Relaxed structures: Pnnm OsP2(101) on I-42d ZnGeAs2(100)

2 cells of OsP2(101) on 1 of ZnGeAs2(100), with [010] along [010]; the film is strained by −4.1% and −4.9% in the plane and +0.5% along its normal. The learned potential PET-MAD placed the film on the substrate, for up to three pairs of terminations. DFT then relaxed up to 6 Å on each side of the interface, with the rest of the substrate held and the rest of the film rigid, and the same atoms of each slab alone.

The interface (32 As, 16 Ge, 36 Os, 72 P and 16 Zn atoms), relaxed in r2SCAN+rVV10:
172
Lattice="5.655 0 0 0 11.166 0 0 0 60.48" pbc="T T F"
Ge 5.215 6.124 7.563
Zn 0.009 0.007 9.068
As 1.708 1.556 9.207
As 4.008 9.549 9.365
As 4.843 4.76 9.479
As 0.979 6.553 9.526
Zn 0.159 2.689 10.744
Ge 2.759 0.016 10.785
Zn 2.913 5.554 10.83
Ge 5.576 8.371 10.866
As 4.245 1.413 12.197
As 1.444 4.167 12.238
As 1.402 9.747 12.249
As 4.203 6.988 12.309
Zn 0 0 13.655
Ge 2.828 2.792 13.655
Ge 0 5.583 13.655
Zn 2.828 8.374 13.655
As 1.417 1.396 15.069
As 4.241 4.187 15.065
As 1.41 6.979 15.069
As 4.241 9.77 15.072
Ge 2.828 0 16.483
Zn 0 2.792 16.483
Zn 2.828 5.583 16.483
Ge 0 8.374 16.483
As 4.238 1.396 17.896
As 1.414 4.187 17.9
As 4.245 6.979 17.896
As 1.414 9.77 17.893
Zn 0 0 19.31
Ge 2.828 2.792 19.31
Ge 0 5.583 19.31
Zn 2.828 8.374 19.31
As 1.417 1.396 20.724
As 4.241 4.187 20.72
As 1.41 6.979 20.724
As 4.241 9.77 20.728
Ge 2.828 0 22.138
Zn 0 2.792 22.138
Zn 2.828 5.583 22.138
Ge 0 8.374 22.138
As 1.414 9.77 23.548
As 4.238 1.396 23.551
As 1.414 4.187 23.555
As 4.245 6.979 23.551
Zn 2.805 8.342 24.916
Zn 0.015 0.017 24.965
Ge 2.825 2.792 24.971
Ge 5.641 5.574 24.983
As 4.19 9.765 26.289
As 1.417 1.413 26.397
As 4.19 4.207 26.427
As 1.376 7.034 26.358
Zn 5.617 2.774 27.823
Zn 2.686 5.61 27.832
Ge 5.533 8.395 27.751
Ge 2.841 11.114 27.767
As 4.492 1.069 29.146
As 4.697 6.543 29.082
As 1.549 9.536 29.147
As 1.41 4.113 29.244
Zn 2.447 7.379 29.908
Ge 2.793 2.405 30.262
P 4.973 7.349 31.263
P 0.732 4.635 31.435
P 0.893 10.222 31.367
P 5.09 1.76 31.597
Os 4.27 3.856 32.026
Os 1.523 1.147 32.079
Os 1.393 6.741 32.147
Os 4.421 9.448 32.075
P 3.54 5.999 32.318
P 2.247 8.827 32.4
P 3.632 0.385 32.469
P 2.12 3.321 32.52
P 0.784 0.408 34.142
P 4.982 3.223 34.113
P 4.99 8.808 34.134
P 0.769 6 34.186
Os 1.464 2.572 34.618
Os 4.287 5.36 34.629
Os 1.47 8.166 34.612
Os 4.315 10.95 34.649
P 3.578 1.908 35.083
P 2.183 4.7 35.111
P 3.575 7.479 35.07
P 2.201 10.283 35.086
P 0.766 1.829 36.757
P 5.005 4.628 36.764
P 0.766 7.412 36.757
P 5.005 10.211 36.764
Os 4.296 1.175 37.211
Os 1.472 3.968 37.209
Os 4.296 6.758 37.211
Os 1.472 9.551 37.209
P 2.174 0.524 37.661
P 3.596 3.304 37.656
P 2.174 6.107 37.661
P 3.596 8.887 37.656
P 5.005 0.436 39.317
P 0.766 3.22 39.309
P 5.005 6.019 39.317
P 0.766 8.803 39.309
Os 4.296 2.566 39.763
Os 1.472 5.359 39.762
Os 4.296 8.149 39.763
Os 1.472 10.942 39.762
P 2.174 1.915 40.214
P 3.596 4.695 40.209
P 2.174 7.498 40.214
P 3.596 10.278 40.209
P 5.005 1.828 41.869
P 0.766 4.611 41.862
P 5.005 7.411 41.869
P 0.766 10.194 41.862
Os 1.472 1.168 42.314
Os 4.296 3.958 42.316
Os 1.472 6.751 42.314
Os 4.296 9.54 42.316
P 3.596 0.503 42.761
P 2.174 3.306 42.767
P 3.596 6.087 42.761
P 2.174 8.889 42.767
P 0.766 0.419 44.415
P 5.005 3.219 44.422
P 0.766 6.002 44.415
P 5.005 8.802 44.422
Os 1.472 2.559 44.867
Os 4.296 5.349 44.868
Os 1.472 8.142 44.867
Os 4.296 10.932 44.868
P 3.596 1.895 45.314
P 2.174 4.697 45.319
P 3.596 7.478 45.314
P 2.174 10.28 45.319
P 0.766 1.811 46.967
P 5.005 4.61 46.974
P 0.766 7.394 46.967
P 5.005 10.193 46.974
Os 4.296 1.157 47.421
Os 1.472 3.95 47.419
Os 4.296 6.74 47.421
Os 1.472 9.533 47.419
P 2.174 0.506 47.872
P 3.596 3.286 47.867
P 2.174 6.089 47.872
P 3.596 8.869 47.867
P 5.013 0.409 49.529
P 0.759 3.199 49.522
P 5.013 5.992 49.529
P 0.759 8.781 49.522
Os 4.303 2.522 49.939
Os 1.465 5.313 49.94
Os 4.303 8.105 49.939
Os 1.465 10.896 49.94
P 2.183 1.872 50.405
P 3.587 4.663 50.405
P 2.183 7.455 50.405
P 3.587 10.246 50.405
P 5.035 1.917 52.276
P 0.73 4.704 52.267
P 5.035 7.5 52.276
P 0.73 10.287 52.267
Os 1.546 1.237 52.422
Os 4.217 4.035 52.426
Os 1.546 6.82 52.422
Os 4.217 9.618 52.426
P 3.611 0.517 53.049
P 2.157 3.305 53.019
P 3.611 6.1 53.049
P 2.157 8.888 53.019

The strained slab of Pnnm OsP2(101) alone (36 Os and 72 P atoms), relaxed in r2SCAN+rVV10:
108
Lattice="5.655 0 0 0 11.166 0 0 0 34.56" pbc="T T F"
P 0.735 4.435 6.189
P 0.735 10.018 6.189
P 4.938 1.681 6.579
P 4.938 7.264 6.579
Os 1.344 0.892 7.014
Os 1.344 6.475 7.014
Os 4.319 3.762 7.124
Os 4.319 9.345 7.124
P 2.124 3.041 7.154
P 2.124 8.624 7.154
P 3.503 0.307 7.383
P 3.503 5.89 7.383
P 0.707 0.318 9.078
P 0.707 5.901 9.078
P 4.949 3.107 9.151
P 4.949 8.69 9.151
Os 1.415 2.459 9.612
Os 4.231 5.264 9.584
Os 1.415 8.042 9.612
Os 4.231 10.847 9.584
P 2.123 4.579 10.015
P 2.123 10.162 10.015
P 3.508 1.792 10.053
P 3.508 7.375 10.053
P 0.706 1.733 11.713
P 4.945 4.533 11.72
P 0.706 7.316 11.713
P 4.945 10.116 11.72
Os 4.236 1.08 12.166
Os 1.412 3.873 12.165
Os 4.236 6.663 12.166
Os 1.412 9.456 12.165
P 2.114 0.428 12.617
P 3.536 3.209 12.612
P 2.114 6.011 12.617
P 3.536 8.792 12.612
P 4.945 0.341 14.272
P 0.706 3.124 14.265
P 4.945 5.924 14.272
P 0.706 8.707 14.265
Os 4.236 2.471 14.719
Os 1.412 5.264 14.717
Os 4.236 8.054 14.719
Os 1.412 10.847 14.717
P 2.114 1.819 15.17
P 3.536 4.6 15.165
P 2.114 7.402 15.17
P 3.536 10.183 15.165
P 4.945 1.732 16.825
P 0.706 4.516 16.818
P 4.945 7.315 16.825
P 0.706 10.099 16.818
Os 1.412 1.072 17.27
Os 4.236 3.862 17.271
Os 1.412 6.655 17.27
Os 4.236 9.445 17.271
P 3.536 0.408 17.717
P 2.114 3.211 17.722
P 3.536 5.991 17.717
P 2.114 8.794 17.722
P 0.706 0.324 19.37
P 4.945 3.124 19.378
P 0.706 5.907 19.37
P 4.945 8.707 19.378
Os 1.412 2.463 19.822
Os 4.236 5.253 19.824
Os 1.412 8.046 19.822
Os 4.236 10.836 19.824
P 3.536 1.799 20.27
P 2.114 4.602 20.275
P 3.536 7.382 20.27
P 2.114 10.185 20.275
P 0.706 1.715 21.923
P 4.945 4.515 21.93
P 0.706 7.298 21.923
P 4.945 10.098 21.93
Os 4.236 1.062 22.376
Os 1.412 3.855 22.375
Os 4.236 6.645 22.376
Os 1.412 9.438 22.375
P 2.114 0.41 22.827
P 3.536 3.191 22.822
P 2.114 5.993 22.827
P 3.536 8.774 22.822
P 4.953 0.314 24.484
P 0.699 3.103 24.478
P 4.953 5.897 24.484
P 0.699 8.686 24.478
Os 4.243 2.427 24.894
Os 1.406 5.217 24.896
Os 4.243 8.01 24.894
Os 1.406 10.8 24.896
P 2.123 1.776 25.36
P 3.527 4.568 25.361
P 2.123 7.359 25.36
P 3.527 10.151 25.361
P 4.975 1.822 27.232
P 0.671 4.609 27.223
P 4.975 7.405 27.232
P 0.671 10.192 27.223
Os 1.487 1.141 27.377
Os 4.158 3.939 27.381
Os 1.487 6.724 27.377
Os 4.158 9.522 27.381
P 3.551 0.421 28.005
P 2.097 3.209 27.974
P 3.551 6.005 28.005
P 2.097 8.792 27.974

The interface (32 As, 16 Ge, 36 Os, 72 P and 16 Zn atoms), relaxed in r2SCAN+rVV10:
172
Lattice="5.655 0 0 0 11.166 0 0 0 60.48" pbc="T T F"
As 1.062 0.611 7.741
As 4.942 9.987 7.844
Ge 2.905 10.941 9.238
Ge 0.466 8.264 9.313
Zn 0.352 2.243 9.397
Zn 2.192 6.415 9.592
As 1.391 4.216 10.524
As 4.122 1.42 10.601
As 4.322 7.1 10.577
As 1.526 9.775 10.871
Zn 5.608 0.058 12.04
Ge 2.806 2.842 12.04
Ge 5.593 5.573 12.006
Zn 2.9 8.329 12.133
As 1.417 1.396 13.472
As 4.241 4.187 13.469
As 1.41 6.979 13.472
As 4.241 9.77 13.476
Ge 2.828 0 14.886
Zn 0 2.792 14.886
Zn 2.828 5.583 14.886
Ge 0 8.374 14.886
As 4.238 1.396 16.3
As 1.414 4.187 16.303
As 4.245 6.979 16.3
As 1.414 9.77 16.296
Zn 0 0 17.714
Ge 2.828 2.792 17.714
Ge 0 5.583 17.714
Zn 2.828 8.374 17.714
As 1.417 1.396 19.127
As 4.241 4.187 19.124
As 1.41 6.979 19.127
As 4.241 9.77 19.131
Ge 2.828 0 20.541
Zn 0 2.792 20.541
Zn 2.828 5.583 20.541
Ge 0 8.374 20.541
As 4.238 1.396 21.955
As 1.414 4.187 21.958
As 4.245 6.979 21.955
As 1.414 9.77 21.951
Zn 0 0 23.369
Ge 2.828 2.792 23.369
Ge 0 5.583 23.369
Zn 2.828 8.374 23.369
As 1.432 6.969 24.742
As 1.419 1.35 24.811
As 4.283 4.131 24.77
As 4.247 9.83 24.803
Zn 2.837 5.53 26.094
Ge 0.093 8.447 26.126
Ge 2.839 0.015 26.294
Zn 5.524 2.617 26.264
As 1.463 4.009 27.406
As 4.201 7.121 27.364
As 1.532 9.703 27.733
As 4.053 1.403 27.904
Ge 0.106 5.679 28.44
Zn 0.051 0 29.017
Zn 3.408 8.574 29.219
Ge 2.422 2.841 29.395
As 4.208 4.44 29.814
As 1.875 6.63 29.766
P 0.942 0.434 31.136
P 4.995 8.769 31.076
P 5.2 3.176 31.459
P 0.892 5.943 31.668
Os 1.663 2.503 31.898
Os 1.522 8.126 31.962
P 2.346 10.224 32.002
Os 4.427 5.308 32.086
Os 4.582 10.818 32.054
P 3.773 1.775 32.317
P 3.68 7.428 32.266
P 2.346 4.601 32.431
P 0.94 1.807 33.987
P 0.91 7.431 34.032
P 5.157 4.615 34.108
P 5.137 10.198 34.099
Os 4.468 1.192 34.529
Os 4.444 6.787 34.543
Os 1.622 9.572 34.516
Os 1.625 3.939 34.552
P 2.36 0.517 34.963
P 3.733 3.3 35.002
P 2.328 6.093 34.97
P 3.699 8.875 34.989
P 5.166 0.463 36.666
P 0.926 3.247 36.659
P 5.166 6.046 36.666
P 0.926 8.83 36.659
Os 4.457 2.593 37.112
Os 1.632 5.386 37.111
Os 4.457 8.176 37.112
Os 1.632 10.969 37.111
P 2.335 1.942 37.563
P 3.757 4.722 37.558
P 2.335 7.525 37.563
P 3.757 10.305 37.558
P 5.166 1.855 39.219
P 0.926 4.638 39.211
P 5.166 7.438 39.219
P 0.926 10.221 39.211
Os 1.632 1.194 39.663
Os 4.457 3.984 39.665
Os 1.632 6.777 39.663
Os 4.457 9.567 39.665
P 3.757 0.53 40.111
P 2.335 3.333 40.116
P 3.757 6.113 40.111
P 2.335 8.916 40.116
P 0.926 0.446 41.764
P 5.166 3.246 41.771
P 0.926 6.029 41.764
P 5.166 8.829 41.771
Os 1.632 2.586 42.216
Os 4.457 5.375 42.218
Os 1.632 8.169 42.216
Os 4.457 10.959 42.218
P 3.757 1.921 42.663
P 2.335 4.724 42.668
P 3.757 7.505 42.663
P 2.335 10.307 42.668
P 0.926 1.837 44.316
P 5.166 4.637 44.324
P 0.926 7.42 44.316
P 5.166 10.22 44.324
Os 4.457 1.184 44.77
Os 1.632 3.977 44.768
Os 4.457 6.767 44.77
Os 1.632 9.56 44.768
P 2.335 0.532 45.221
P 3.757 3.313 45.216
P 2.335 6.115 45.221
P 3.757 8.896 45.216
P 5.166 0.445 46.876
P 0.926 3.229 46.869
P 5.166 6.028 46.876
P 0.926 8.812 46.869
Os 4.457 2.575 47.323
Os 1.632 5.368 47.321
Os 4.457 8.158 47.323
Os 1.632 10.951 47.321
P 2.335 1.924 47.773
P 3.757 4.704 47.768
P 2.335 7.507 47.773
P 3.757 10.287 47.768
P 5.173 1.827 49.431
P 0.919 4.617 49.424
P 5.173 7.41 49.431
P 0.919 10.2 49.424
Os 1.626 1.148 49.842
Os 4.464 3.94 49.84
Os 1.626 6.731 49.842
Os 4.464 9.523 49.84
P 3.748 0.498 50.307
P 2.344 3.29 50.306
P 3.748 6.081 50.307
P 2.344 8.873 50.306
P 0.891 0.539 52.169
P 5.196 3.335 52.178
P 0.891 6.122 52.169
P 5.196 8.918 52.178
Os 1.707 2.655 52.323
Os 4.378 5.453 52.328
Os 1.707 8.238 52.323
Os 4.378 11.036 52.328
P 2.317 4.723 52.92
P 2.317 10.306 52.92
P 3.771 1.935 52.951
P 3.771 7.518 52.951
